Relaxed crystal structures

Ca2YbTaO6 (P21/c), relaxed in r2SCAN:
{"group": "P2_1/n", "cell": {"a": 5.567, "b": 5.769, "c": 7.995, "beta": 90.09}, "sites": [["Ca", "4e", 0.9856, 0.0529, 0.2473], ["Yb", "2c", 0.5, 0, 0.5], ["Ta", "2b", 0.5, 0, 0], ["O", "4e", 0.1094, 0.4542, 0.2643], ["O", "4e", 0.6823, 0.2858, 0.0636], ["O", "4e", 0.7109, 0.3125, 0.447]]}

Sr2YbTaO6 (P21/c), relaxed in r2SCAN:
{"group": "P2_1/n", "cell": {"a": 5.781, "b": 5.834, "c": 8.202, "beta": 90.25}, "sites": [["Sr", "4e", 0.9926, 0.0328, 0.2501], ["Yb", "2c", 0.5, 0, 0.5], ["Ta", "2b", 0.5, 0, 0], ["O", "4e", 0.0755, 0.481, 0.2633], ["O", "4e", 0.6993, 0.274, 0.041], ["O", "4e", 0.7273, 0.2984, 0.4605]]}

La2YbScO6 (P21/c), relaxed in r2SCAN:
{"group": "P2_1/n", "cell": {"a": 5.756, "b": 5.913, "c": 8.249, "beta": 90.3}, "sites": [["La", "4e", 0.9863, 0.0478, 0.2498], ["Yb", "2c", 0.5, 0, 0.5], ["Sc", "2b", 0.5, 0, 0], ["O", "4e", 0.1113, 0.4559, 0.2562], ["O", "4e", 0.6936, 0.2944, 0.0612], ["O", "4e", 0.7065, 0.3046, 0.4423]]}

YbYSc2O6 (P21/m), relaxed in r2SCAN:
{"group": "P2_1/m", "cell": {"a": 5.689, "b": 7.897, "c": 5.394, "beta": 90.04}, "sites": [["Y", "2e", 0.0641, 0.25, 0.9805], ["Yb", "2e", 0.5627, 0.25, 0.5231], ["Sc", "2c", 0, 0, 0.5], ["Sc", "2b", 0.5, 0, 0], ["O", "2e", 0.4431, 0.25, 0.137], ["O", "2e", 0.9373, 0.25, 0.3708], ["O", "4f", 0.3072, 0.0719, 0.6902], ["O", "4f", 0.8058, 0.432, 0.8096]]}

YbLu2ScO6 (R3), relaxed in r2SCAN:
{"group": "R3", "cell": {"a": 5.571, "c": 14.637}, "sites": [["Lu", "3a", 0, 0, 0.357], ["Lu", "3a", 0, 0, 0.6395], ["Yb", "3a", 0, 0, 0.1409], ["Sc", "3a", 0, 0, 0.8532], ["O", "9b", 0.3107, 0.0181, 0.2489], ["O", "9b", 0.7152, 0.008, 0.7513]]}

YbYSc2O6 (Pmc21), relaxed in r2SCAN:
{"group": "Pmc2_1", "cell": {"a": 7.897, "b": 5.394, "c": 5.688}, "sites": [["Y", "2a", 0, 0.7294, 0.063], ["Yb", "2b", 0.5, 0.7721, 0.9364], ["Sc", "4c", 0.2524, 0.2518, -0.0004], ["O", "2a", 0, 0.8788, 0.4434], ["O", "2b", 0.5, 0.6123, 0.563], ["O", "4c", 0.182, 0.4406, 0.3052], ["O", "4c", 0.322, 0.0595, 0.6925]]}
